Relaxed structures from a DFT study of interstitial O in a stack of amorphous SiO2 between Mo(110) electrodes with 1.8 more O per nm²

They can include metastable forms and reference structures, such as a clean host or a free molecule. Learned potentials proposed many of the starting structures, and made any amorphous part.

A periodic cell (Mo80O89Si42), relaxed in r2SCAN:
211
Lattice="10.3305 0 0 -0.961 10.8722 0 0.6395 -0.0669 28.3016" pbc="T T T"
Mo 0.247 2.487 0.011
Mo 8.003 3.082 0.036
Mo 5.298 3.776 0.027
Mo 2.779 4.284 0.008
Mo 2.423 7.189 0.038
Mo -0.262 7.743 0.005
Mo -0.436 10.737 0.047
Mo 8.196 0.423 0.051
Mo 2.969 1.702 0.089
Mo 7.7 5.797 0.141
Mo 7.338 8.51 0.087
Mo 2.089 9.821 0.056
Mo 3.429 10.858 2.144
Mo 1.693 0.73 2.248
Mo 9.376 1.375 2.199
Mo 6.742 2.078 2.187
Mo 4.153 2.726 2.215
Mo 1.457 3.431 2.196
Mo 9.154 4.093 2.224
Mo 6.515 4.785 2.195
Mo 3.87 5.463 2.158
Mo 1.21 6.143 2.214
Mo 8.921 6.81 2.193
Mo 6.222 7.517 2.162
Mo 3.63 8.166 2.189
Mo 0.981 8.881 2.169
Mo 8.683 9.525 2.158
Mo 6.016 10.255 2.165
Mo 8.189 0.369 4.41
Mo 5.557 1.031 4.42
Mo 2.904 1.708 4.418
Mo 7.957 3.073 4.426
Mo 5.307 3.752 4.441
Mo 2.667 4.433 4.416
Mo 0.028 5.129 4.449
Mo 7.705 5.796 4.421
Mo 5.054 6.472 4.415
Mo 2.423 7.164 4.407
Mo -0.216 7.843 4.419
Mo 7.467 8.527 4.396
Mo 4.827 9.189 4.392
Mo 2.18 9.879 4.415
Mo -0.461 10.568 4.426
Mo 0.255 2.419 4.452
Mo 4.38 0.035 6.577
Mo 6.502 4.747 6.644
Mo 3.823 5.479 6.644
Mo 8.877 6.846 6.642
Mo 6.264 7.511 6.581
Mo 3.624 8.181 6.643
Mo 0.995 8.844 6.629
Mo 6.044 10.192 6.648
Mo 1.693 0.717 6.682
Mo 9.395 1.392 6.7
Mo 6.742 2.063 6.676
Mo 4.09 2.741 6.67
Mo 1.477 3.412 6.659
Mo 9.134 4.107 6.681
Mo 1.222 6.136 6.691
Mo 8.669 9.56 6.673
Mo 5.553 0.988 8.719
Mo -0.014 5.065 8.745
Mo 5.099 6.476 8.673
Mo 2.18 9.867 8.732
Mo 8.22 0.48 8.828
Mo 2.978 1.611 8.789
Mo 7.7 5.946 8.75
Mo -0.289 7.922 8.765
Mo 4.805 9.222 8.756
Mo 0.203 2.539 8.91
Mo 7.878 3.049 8.888
Mo 5.276 3.921 8.929
Mo 2.637 4.332 8.928
Mo -0.436 10.422 8.908
Mo 2.417 7.128 9.01
Mo 7.374 8.538 8.951
O 1.879 2.74 10.032
O 9.359 6.218 10.256
O 9.774 0.748 10.396
O 4.069 7.013 10.46
O 6.685 3.545 10.576
Si 1.215 9.023 10.77
Si 4.42 5.441 10.899
O 7.256 8.574 10.884
O 1.195 7.334 11.115
O 3.016 4.869 11.506
Si -0.106 6.412 11.627
Si 9.734 0.791 12.039
Si 6.73 4.271 12.035
O 5.537 5.354 12.117
O 0.528 5.025 12.187
O 1.219 9.64 12.271
O 8.307 4.712 12.364
Si 7.479 8.845 12.44
O 0.881 1.043 12.579
O 8.913 2.068 12.578
O 8.206 10.28 12.64
Si 2.012 4.641 12.728
O 9.634 7.538 12.679
O 3.69 9.831 13.081
O 8.258 7.547 13.15
O 2.182 3.146 13.29
O 6.774 3.243 13.331
O 6.116 8.83 13.285
Si 8.423 3.38 13.375
Si 2.14 9.986 13.529
Si 1.696 1.693 13.791
O 2.326 5.632 13.953
O 2.881 0.637 14.073
Si 4.894 9.453 14.095
O 9.231 3.648 14.742
O 1.824 8.952 14.741
O 5.319 10.82 14.845
O 0.832 1.926 15.149
O 4.328 8.36 15.149
O 5.436 2.432 15.487
Si 2.403 5.316 15.539
Si 10.392 3.196 15.818
O 3.808 4.557 15.797
Si 2.849 8.282 15.81
Si 6.25 1.101 15.945
O 1.123 4.418 16.025
O 2.399 6.782 16.214
O 7.782 1.445 16.317
Si 4.972 3.658 16.436
O 6.319 4.491 16.859
O 9.738 2.741 17.245
O 2.853 9.171 17.154
O 5.552 0.641 17.333
O 5.244 6.816 17.417
Si 8.686 1.545 17.652
O 4.351 3.01 17.788
O 0.395 9.73 17.816
O 9.446 0.149 17.896
Si 6.417 5.732 17.893
O 7.962 6.2 18.11
O 3.126 0.74 18.165
Si 1.934 10.01 18.164
Si 4.541 1.494 18.286
Si 9.424 10.022 18.722
Si 4.472 6.636 18.873
O 8.706 8.589 18.931
O 7.777 1.755 19
O 2.915 6.171 18.951
O 0.201 6.626 19.091
Si 8.935 7.004 19.164
O 5.601 5.502 19.33
O 4.668 8.02 19.64
O 2.307 9.549 19.643
O 5.217 1.509 19.753
Si 1.587 6.29 19.912
Si 6.749 1.098 20.096
O -0.449 10.707 20.127
O 5.834 10.346 20.169
O 1.364 4.902 20.711
O 8.407 6.671 20.65
Si 5.198 8.995 20.797
O 1.947 7.402 21.031
Si 2.341 8.97 21.132
O 7.101 1.66 21.561
O 6.392 8.259 21.59
O 3.851 9.237 21.702
Si -0.181 10.517 21.721
Si 7.428 7.037 21.867
O 1.181 9.683 21.991
Si 1.243 4.356 22.221
O 8.796 9.785 22.24
O 6.594 5.736 22.274
O 10.253 3.411 22.355
O 0.999 1.022 22.532
O 2.5 3.373 22.609
Si 7.405 1.552 23.127
O 4.874 4.189 23.225
O 8.3 7.449 23.169
Si 10.347 2.067 23.276
O 1.224 5.585 23.284
O 8.962 1.247 23.401
Si 5.768 5.462 23.617
Si 8.438 8.994 23.606
O 7.208 3 23.784
Si 3.547 3.526 23.829
O 6.481 0.466 23.891
O 4.838 6.697 24.047
O 7.102 9.385 24.44
O 9.769 9.221 24.51
O 3.971 2.238 24.718
O 4.384 9.102 24.737
O 0.479 2.559 24.755
Si 1.756 5.652 24.837
O 2.94 4.553 24.916
O 6.75 5.203 24.904
Si 5.688 10.072 24.895
O 2.45 7.137 25.053
Si 4.042 7.567 25.145
Si 7.214 3.693 25.223
O 0.449 5.088 25.698
O 8.642 3.541 25.979
Si 10.359 3.466 26.066
Si 9.864 9.267 26.097
O 6.073 2.976 26.154
Si 4.464 2.35 26.297
O 5.733 10.475 26.472
O 4.608 7.388 26.693
O 9.253 7.891 26.738
O 9.088 10.55 26.734
O 1.018 9.374 26.806
O 2.438 5.56 27.204
Mo 5.469 9.085 28.136
Mo 6.173 0.855 28.213
Mo 0.732 5.12 28.259
Mo 5.724 6.346 28.296

A periodic cell (Mo80O89Si42, net moment 1 μB), relaxed in r2SCAN:
211
Lattice="10.3305 0 0 -0.961 10.8722 0 0.6395 -0.0669 28.3016" pbc="T T T"
Mo 8.194 0.397 0.046
Mo 0.245 2.472 0.013
Mo 8 3.067 0.038
Mo 5.297 3.76 0.021
Mo 2.778 4.26 0.008
Mo 5.08 6.391 0.001
Mo 2.416 7.167 0.046
Mo -0.278 7.727 0.005
Mo 2.97 1.683 0.081
Mo 7.696 5.775 0.146
Mo 7.331 8.487 0.096
Mo 2.087 9.799 0.057
Mo -0.438 10.721 0.052
Mo 3.422 10.836 2.146
Mo 9.367 1.352 2.203
Mo 6.735 2.056 2.185
Mo 4.145 2.702 2.216
Mo 1.448 3.409 2.195
Mo 9.149 4.071 2.227
Mo 6.508 4.764 2.201
Mo 3.864 5.44 2.163
Mo 1.202 6.123 2.217
Mo 8.913 6.788 2.198
Mo 6.216 7.496 2.17
Mo 3.624 8.146 2.197
Mo 0.972 8.86 2.174
Mo 8.674 9.503 2.167
Mo 6.009 10.232 2.17
Mo 1.687 0.708 2.25
Mo 8.178 0.348 4.416
Mo 5.549 1.004 4.428
Mo 2.894 1.683 4.416
Mo 7.946 3.046 4.429
Mo 5.299 3.729 4.447
Mo 2.658 4.412 4.42
Mo 7.696 5.769 4.425
Mo 5.046 6.452 4.418
Mo 2.412 7.143 4.415
Mo -0.225 7.814 4.431
Mo 7.46 8.501 4.407
Mo 4.816 9.167 4.396
Mo 2.167 9.857 4.421
Mo -0.476 10.543 4.432
Mo 0.242 2.395 4.458
Mo 0.013 5.106 4.459
Mo 4.374 0.017 6.579
Mo 6.489 4.727 6.637
Mo 3.807 5.461 6.646
Mo 6.256 7.485 6.59
Mo 0.973 8.82 6.632
Mo 1.673 0.7 6.687
Mo 9.372 1.36 6.71
Mo 6.735 2.037 6.691
Mo 4.074 2.727 6.675
Mo 1.465 3.379 6.655
Mo 9.125 4.07 6.685
Mo 1.214 6.109 6.702
Mo 8.867 6.833 6.681
Mo 3.614 8.163 6.652
Mo 8.653 9.529 6.688
Mo 6.037 10.154 6.667
Mo 5.545 0.963 8.727
Mo -0.032 4.999 8.742
Mo 5.109 6.466 8.677
Mo 2.179 9.867 8.719
Mo 2.948 1.597 8.786
Mo 7.677 5.878 8.763
Mo -0.231 7.895 8.813
Mo 4.808 9.217 8.775
Mo 8.2 0.412 8.862
Mo 0.169 2.476 8.93
Mo 7.838 3.042 8.898
Mo 5.234 3.898 8.908
Mo -0.468 10.391 8.904
Mo 2.614 4.305 8.954
Mo 2.413 7.152 8.973
Mo 7.359 8.497 9.138
O 1.851 2.708 10.039
O 9.31 6.127 10.189
O 9.726 0.698 10.398
O 4.064 7.008 10.452
O 6.524 3.345 10.561
Si 1.184 9.185 10.782
Si 4.35 5.418 10.879
O 0.991 7.473 10.883
O 7.331 8.339 10.97
O 2.86 4.944 11.392
Si -0.28 6.586 11.598
Si 6.618 4.099 12.014
Si 9.715 0.654 12.067
O 5.431 5.197 12.101
O 8.217 4.5 12.246
O 0.436 5.291 12.264
O 1.185 9.636 12.325
O 9.216 7.625 12.422
O 0.852 1.103 12.513
O 8.788 1.852 12.64
Si 7.713 8.569 12.623
O 8.41 10.081 12.624
Si 1.911 4.772 12.688
O 6.109 9.096 12.979
O 3.674 9.951 13.02
O 2.032 3.257 13.199
O 6.683 3.117 13.334
Si 8.338 3.234 13.342
Si 2.154 10.09 13.528
Si 1.651 1.777 13.721
O 2.414 5.699 13.894
O 2.874 0.763 13.99
O 7.555 7.654 13.987
Si 4.947 9.535 13.951
O 9.18 3.615 14.664
O 6.274 -0.009 14.818
O 1.875 9.087 14.77
O 4.38 8.412 15.007
O 0.829 1.982 15.107
O 5.419 2.447 15.502
Si 2.41 5.374 15.484
Si 10.366 3.252 15.748
O 3.765 4.552 15.803
Si 2.941 8.346 15.753
Si 6.26 1.12 15.93
O 1.075 4.51 15.904
O 2.45 6.847 16.144
O 7.796 1.47 16.294
Si 4.956 3.681 16.434
O 6.301 4.537 16.816
O 2.954 9.19 17.136
O 9.737 2.806 17.194
O 5.596 0.669 17.34
O 5.23 6.867 17.389
Si 8.72 1.579 17.614
O 9.53 0.206 17.846
O 4.37 3.038 17.805
Si 6.412 5.781 17.843
O 0.458 9.735 17.788
O 7.958 6.243 18.071
Si 2.001 10.013 18.132
O 3.172 0.747 18.164
Si 4.578 1.518 18.287
Si 9.477 10.052 18.673
Si 4.47 6.663 18.846
O 2.909 6.2 18.929
O 8.735 8.629 18.883
O 7.827 1.756 18.983
O 0.199 6.643 19.077
Si 8.935 7.041 19.123
O 5.603 5.529 19.283
O 4.68 8.025 19.647
O 2.344 9.545 19.619
O 5.261 1.536 19.754
Si 1.586 6.313 19.895
Si 6.791 1.105 20.075
O 5.852 10.352 20.148
O -0.424 10.721 20.099
O 8.392 6.714 20.609
O 1.367 4.924 20.702
Si 5.209 9.013 20.789
O 1.949 7.419 21.023
Si 2.358 8.984 21.112
O 7.153 1.645 21.551
O 6.396 8.285 21.605
O 3.863 9.256 21.697
Si -0.161 10.537 21.691
Si 7.435 7.06 21.845
O 1.202 9.708 21.969
Si 1.253 4.376 22.21
O 8.821 9.806 22.232
O 6.606 5.756 22.262
O 10.264 3.43 22.36
O 1.014 1.043 22.507
O 2.513 3.395 22.599
Si 7.431 1.545 23.12
O 8.326 7.46 23.141
O 4.89 4.199 23.223
Si 10.368 2.079 23.269
O 1.235 5.601 23.28
O 8.987 1.257 23.42
Si 5.789 5.471 23.607
Si 8.465 9.001 23.588
O 7.208 2.991 23.775
Si 3.559 3.539 23.82
O 6.509 0.46 23.893
O 4.856 6.697 24.057
O 7.134 9.382 24.441
O 9.791 9.214 24.506
O 3.977 2.247 24.71
O 0.506 2.564 24.752
Si 1.765 5.657 24.831
O 4.41 9.101 24.754
O 2.95 4.56 24.914
O 6.777 5.204 24.89
Si 5.72 10.068 24.897
O 2.465 7.139 25.064
Si 7.224 3.689 25.21
Si 4.058 7.566 25.151
O 0.457 5.091 25.695
O 8.65 3.528 25.971
O 6.076 2.988 26.149
Si 10.367 3.468 26.056
Si 9.867 9.264 26.093
Si 4.473 2.345 26.287
O 5.77 10.466 26.48
O 4.614 7.379 26.705
O 9.242 7.896 26.74
O 9.107 10.56 26.727
O 1.018 9.353 26.819
O 2.44 5.543 27.212
Mo 5.458 9.065 28.139
Mo 6.169 0.835 28.216
Mo 0.729 5.104 28.258

A periodic cell (Mo80O89Si42), relaxed in r2SCAN:
211
Lattice="10.3305 0 0 -0.961 10.8722 0 0.6395 -0.0669 28.3016" pbc="T T T"
Mo 8.211 0.409 0.045
Mo 0.257 2.478 0.013
Mo 8.012 3.073 0.037
Mo 5.305 3.767 0.024
Mo 2.789 4.27 0.003
Mo 2.429 7.178 0.041
Mo 2.095 9.806 0.049
Mo -0.429 10.726 0.047
Mo 2.979 1.687 0.09
Mo 7.706 5.785 0.138
Mo 7.346 8.5 0.089
Mo 3.441 10.848 2.143
Mo 1.706 0.719 2.246
Mo 9.387 1.365 2.197
Mo 6.754 2.068 2.183
Mo 4.163 2.716 2.212
Mo 1.468 3.422 2.194
Mo 9.165 4.084 2.222
Mo 6.526 4.776 2.195
Mo 3.882 5.454 2.158
Mo 1.22 6.134 2.211
Mo 8.933 6.8 2.188
Mo 6.233 7.506 2.162
Mo 3.643 8.156 2.188
Mo 0.992 8.873 2.166
Mo 8.694 9.515 2.157
Mo 6.026 10.244 2.165
Mo 8.202 0.359 4.405
Mo 5.568 1.021 4.417
Mo 2.915 1.697 4.416
Mo 0.265 2.408 4.45
Mo 7.968 3.061 4.423
Mo 5.32 3.741 4.442
Mo 2.679 4.424 4.414
Mo 0.037 5.119 4.448
Mo 7.717 5.786 4.418
Mo 5.067 6.462 4.412
Mo 2.436 7.154 4.406
Mo -0.205 7.832 4.419
Mo 7.48 8.514 4.394
Mo 4.841 9.179 4.392
Mo 2.191 9.87 4.415
Mo -0.45 10.556 4.423
Mo 4.399 0.029 6.578
Mo 6.517 4.742 6.633
Mo 3.838 5.476 6.641
Mo 8.894 6.836 6.648
Mo 6.282 7.504 6.589
Mo 3.639 8.17 6.645
Mo 1.011 8.839 6.622
Mo 6.051 10.182 6.628
Mo 1.704 0.711 6.682
Mo 9.402 1.378 6.701
Mo 6.765 2.051 6.684
Mo 4.106 2.733 6.667
Mo 1.487 3.403 6.652
Mo 9.153 4.098 6.671
Mo 1.237 6.129 6.686
Mo 8.679 9.55 6.668
Mo 5.582 0.97 8.718
Mo 0.004 5.044 8.745
Mo 5.134 6.456 8.676
Mo 2.206 9.866 8.727
Mo 8.258 0.395 8.836
Mo 2.981 1.609 8.778
Mo 7.721 5.894 8.76
Mo -0.253 7.905 8.75
Mo 4.843 9.224 8.761
Mo 0.192 2.516 8.915
Mo 7.864 3.084 8.877
Mo 5.267 3.9 8.905
Mo 2.627 4.319 8.917
Mo -0.42 10.412 8.898
Mo 2.443 7.133 8.993
Mo 7.386 8.561 8.958
O 1.879 2.73 10.024
O 9.419 6.206 10.235
O 9.772 0.754 10.391
O 4.09 6.974 10.453
O 6.527 3.277 10.566
Si 1.233 9.092 10.769
Si 4.385 5.387 10.884
O 7.462 8.31 10.881
O 1.185 7.412 11.13
O 2.945 4.907 11.501
Si -0.12 6.516 11.637
Si 9.768 0.697 12.037
Si 6.637 4.052 11.999
O 5.504 5.199 12.089
O 8.244 4.421 12.249
O 0.483 5.168 12.306
Si 8.083 8.522 12.338
O 1.146 9.694 12.284
O 0.872 1.192 12.528
O 8.511 10.073 12.544
O 9.306 7.462 12.587
O 8.761 1.768 12.704
Si 1.981 4.728 12.763
O 5.88 8.909 13.007
O 3.615 9.924 13.108
O 6.668 3.086 13.343
O 2.147 3.236 13.345
Si 8.321 3.178 13.364
Si 2.064 10.038 13.548
O 7.013 8.148 13.559
Si 1.657 1.769 13.796
O 2.379 5.701 13.979
O 2.806 0.682 14.099
Si 4.809 9.484 14.102
O 9.138 3.574 14.7
O 1.766 8.974 14.742
O 5.296 10.793 14.905
O 4.271 8.351 15.123
O 0.786 1.952 15.154
O 5.356 2.412 15.537
Si 2.351 5.342 15.558
Si 10.315 3.216 15.792
Si 2.796 8.296 15.806
O 3.72 4.542 15.879
Si 6.202 1.096 15.987
O 1.021 4.471 15.963
O 2.338 6.808 16.243
O 7.733 1.463 16.332
Si 4.914 3.654 16.48
O 6.271 4.497 16.855
O 2.831 9.214 17.13
O 9.685 2.775 17.237
O 5.53 0.64 17.388
O 5.213 6.827 17.415
Si 8.652 1.566 17.657
O 0.373 9.753 17.803
O 9.427 0.175 17.89
O 4.34 3.018 17.857
Si 6.388 5.742 17.885
O 7.936 6.209 18.096
O 3.103 0.752 18.214
Si 1.911 10.023 18.165
Si 4.522 1.497 18.343
Si 9.401 10.038 18.71
Si 4.449 6.644 18.874
O 8.687 8.6 18.908
O 7.754 1.765 19.013
O 2.891 6.18 18.957
O 0.177 6.632 19.09
Si 8.91 7.015 19.151
O 5.58 5.512 19.326
O 4.655 8.025 19.642
O 2.283 9.515 19.628
O 5.203 1.502 19.807
Si 1.561 6.294 19.917
Si 6.743 1.094 20.117
O -0.473 10.713 20.12
O 5.829 10.343 20.179
O 8.379 6.688 20.636
O 1.338 4.904 20.714
Si 5.182 8.997 20.804
O 1.923 7.399 21.044
Si 2.319 8.966 21.129
O 7.123 1.65 21.576
O 6.365 8.255 21.607
O 3.828 9.244 21.698
Si -0.199 10.526 21.713
Si 7.415 7.041 21.867
O 1.163 9.692 21.98
Si 1.231 4.36 22.226
O 8.78 9.795 22.239
O 6.597 5.731 22.278
O 10.241 3.416 22.37
O 0.988 1.03 22.523
O 2.492 3.378 22.607
Si 7.411 1.547 23.144
O 4.87 4.187 23.218
O 8.301 7.453 23.16
Si 10.347 2.07 23.288
O 1.218 5.588 23.29
O 8.966 1.247 23.436
Si 5.766 5.456 23.618
Si 8.439 8.995 23.605
O 7.204 2.999 23.787
Si 3.543 3.526 23.825
O 6.483 0.461 23.901
O 4.837 6.692 24.046
O 7.106 9.379 24.447
O 9.775 9.22 24.501
O 3.97 2.24 24.717
O 4.388 9.097 24.742
O 0.496 2.56 24.762
Si 1.757 5.653 24.84
O 2.94 4.554 24.913
O 6.744 5.197 24.909
Si 5.692 10.065 24.902
O 2.453 7.136 25.058
Si 4.046 7.561 25.148
Si 7.216 3.689 25.227
O 0.453 5.088 25.706
O 8.648 3.538 25.975
Si 10.364 3.465 26.071
Si 9.875 9.273 26.089
O 6.08 2.962 26.157
Si 4.463 2.352 26.297
O 5.74 10.467 26.478
O 4.617 7.378 26.693
O 9.258 7.9 26.731
O 9.11 10.566 26.72
O 1.029 9.369 26.802
O 2.45 5.551 27.204
Mo 5.477 9.075 28.14
Mo 6.183 0.847 28.213
Mo 0.742 5.114 28.257
Mo 5.734 6.333 28.294
Mo 0.377 7.667 28.298

A periodic cell (Mo80O89Si42, net moment 1 μB), relaxed in r2SCAN:
211
Lattice="10.3305 0 0 -0.961 10.8722 0 0.6395 -0.0669 28.3016" pbc="T T T"
Mo 0.255 2.442 0.006
Mo 8.01 3.115 0.042
Mo 5.135 6.439 0.032
Mo -0.44 10.672 0.015
Mo 8.169 0.463 0.115
Mo 2.973 1.724 0.09
Mo 5.35 3.781 0.052
Mo 2.788 4.291 0.06
Mo 7.765 5.893 0.069
Mo 2.474 7.207 0.061
Mo -0.052 7.807 0.075
Mo 7.367 8.563 0.054
Mo 2.128 9.885 0.167
Mo 9.392 1.384 2.203
Mo 6.748 2.102 2.229
Mo 4.159 2.727 2.24
Mo 1.467 3.426 2.212
Mo 9.16 4.109 2.217
Mo 6.531 4.787 2.224
Mo 3.893 5.464 2.189
Mo 1.234 6.132 2.249
Mo 8.923 6.807 2.186
Mo 6.25 7.514 2.186
Mo 3.648 8.169 2.232
Mo 0.995 8.87 2.234
Mo 8.698 9.526 2.175
Mo 6.032 10.258 2.19
Mo 3.441 10.866 2.169
Mo 1.689 0.723 2.264
Mo 8.208 0.38 4.436
Mo 2.922 1.712 4.449
Mo 7.984 3.084 4.441
Mo 2.687 4.436 4.45
Mo 7.725 5.809 4.438
Mo 5.071 6.488 4.442
Mo 2.449 7.16 4.447
Mo -0.202 7.85 4.448
Mo 7.482 8.53 4.424
Mo 4.844 9.203 4.437
Mo 5.574 1.052 4.452
Mo 0.263 2.431 4.477
Mo 5.325 3.771 4.466
Mo 0.036 5.141 4.469
Mo 2.204 9.885 4.46
Mo -0.454 10.583 4.456
Mo 4.381 0.025 6.636
Mo 6.292 7.519 6.626
Mo 1.02 8.872 6.648
Mo 1.693 0.734 6.708
Mo 9.394 1.403 6.729
Mo 6.751 2.068 6.714
Mo 4.101 2.75 6.713
Mo 1.467 3.428 6.686
Mo 9.148 4.123 6.712
Mo 6.517 4.763 6.654
Mo 3.851 5.482 6.68
Mo 1.232 6.136 6.721
Mo 8.906 6.854 6.678
Mo 3.643 8.168 6.689
Mo 8.694 9.562 6.701
Mo 6.053 10.207 6.67
Mo 5.615 1.002 8.801
Mo 2.978 1.638 8.786
Mo -0.017 5.094 8.825
Mo 7.715 5.908 8.795
Mo 5.157 6.461 8.753
Mo 4.85 9.284 8.781
Mo 2.202 9.909 8.787
Mo 8.257 0.449 8.863
Mo 0.186 2.535 8.941
Mo 7.859 3.1 8.921
Mo 5.237 3.925 8.937
Mo 2.497 7.271 8.945
Mo -0.233 7.888 8.857
Mo -0.398 10.407 8.89
Mo 2.612 4.353 8.977
Mo 7.374 8.58 8.984
O 1.863 2.72 10.038
O 9.342 6.295 10.304
O 9.839 0.698 10.362
O 4.135 6.96 10.524
O 6.415 3.162 10.563
Si 1.2 8.717 10.848
Si 4.257 5.349 10.927
O 7.083 8.454 10.882
O 2.67 5.024 11.311
O 1.783 9.872 11.835
Si 9.77 6.516 11.904
O 0.634 7.62 11.92
Si 9.804 0.593 12.022
Si 6.505 3.888 12.042
O 8.085 4.387 12.246
O 5.274 4.946 12.163
O 0.218 5.154 12.381
Si 7.608 8.585 12.41
O 8.858 1.781 12.545
O 8.442 9.98 12.472
O 0.922 0.868 12.598
Si 1.772 4.725 12.649
O 8.537 7.251 12.678
O 1.975 3.174 13.003
O 4.065 9.941 13
O 6.687 2.867 13.316
Si 8.335 3.103 13.32
Si 2.479 10.139 13.28
O 6.402 8.738 13.459
Si 1.786 1.708 13.661
O 3.123 0.799 13.775
O 2.372 5.613 13.825
Si 5.125 9.452 14.145
O 1.987 9.081 14.412
O 9.226 3.43 14.613
O 5.458 10.813 14.95
O 1.024 1.937 15.073
O 4.367 8.377 15.073
Si 2.369 5.356 15.438
O 5.372 2.441 15.525
Si 2.842 8.356 15.626
Si 0.11 3.142 15.715
O 3.688 4.49 15.743
O 1.033 4.479 15.837
Si 6.248 1.155 15.989
O 2.271 6.878 15.989
O 7.757 1.597 16.342
Si 4.938 3.731 16.447
O 6.938 7.357 16.597
O 6.271 4.584 16.762
O 2.726 9.309 16.923
O 4.782 6.623 17.12
O 9.862 2.653 17.158
O 5.571 0.682 17.383
Si 6.51 6.056 17.521
Si 8.707 1.58 17.642
O 0.313 9.974 17.656
O 4.328 3.051 17.805
O 9.281 0.098 17.895
O 8.183 5.973 18.038
Si 1.861 10.033 18.065
O 3.202 0.71 18.349
Si 4.571 1.553 18.337
Si 9.362 9.999 18.639
Si 4.457 6.729 18.677
O 8.822 8.498 18.822
O 7.869 1.881 19.023
O 5.858 5.992 19.123
O 2.983 6.117 19.059
O 0.293 6.571 19.129
Si 9.007 6.89 19.065
O 4.565 8.247 19.257
O 2.025 9.253 19.455
O 5.299 1.643 19.782
Si 1.647 6.245 19.967
O 5.883 10.428 20.043
Si 6.824 1.177 20.066
O 9.773 10.67 20.088
Si 5.148 9.061 20.503
O 8.43 6.654 20.577
O 1.397 4.847 20.766
Si 2.285 8.922 21
O 1.993 7.336 21.133
O 6.278 8.225 21.305
O 3.809 9.331 21.433
O 7.182 1.624 21.579
Si 7.289 7 21.627
Si -0.224 10.48 21.66
O 1.165 9.683 21.888
O 6.421 5.728 22.105
Si 1.24 4.305 22.254
O 8.786 9.752 22.277
O 10.241 3.37 22.4
O 0.958 0.973 22.514
O 2.492 3.321 22.68
O 8.047 7.4 23.027
Si 7.415 1.527 23.146
Si 10.339 2.013 23.293
O 4.882 4.171 23.291
O 1.202 5.521 23.343
O 8.955 1.202 23.501
Si 5.768 5.489 23.539
Si 8.302 8.887 23.539
O 7.223 2.983 23.791
O 6.439 0.492 23.932
Si 3.558 3.496 23.869
O 4.838 6.693 24.073
O 7.001 9.346 24.404
O 9.572 8.905 24.565
O 3.996 2.207 24.761
O 0.478 2.523 24.782
O 6.843 5.268 24.772
O 4.306 9.105 24.751
Si 1.77 5.611 24.863
Si 5.623 10.064 24.882
O 2.949 4.511 24.976
O 2.446 7.097 25.097
Si 7.234 3.761 25.173
Si 4.027 7.558 25.152
O 0.486 5.064 25.787
O 8.637 3.589 25.995
O 6.053 3.155 26.147
Si 10.35 3.438 26.07
Si 9.701 8.915 26.132
Si 4.537 2.352 26.307
O 5.698 10.433 26.483
O 4.607 7.414 26.721
O 0.848 9.215 26.75
O 9.226 7.514 26.884
O 8.789 10.039 26.937
O 2.495 5.563 27.249
Mo 5.503 9.088 28.13
Mo 6.168 0.862 28.219
Mo 0.778 5.076 28.261
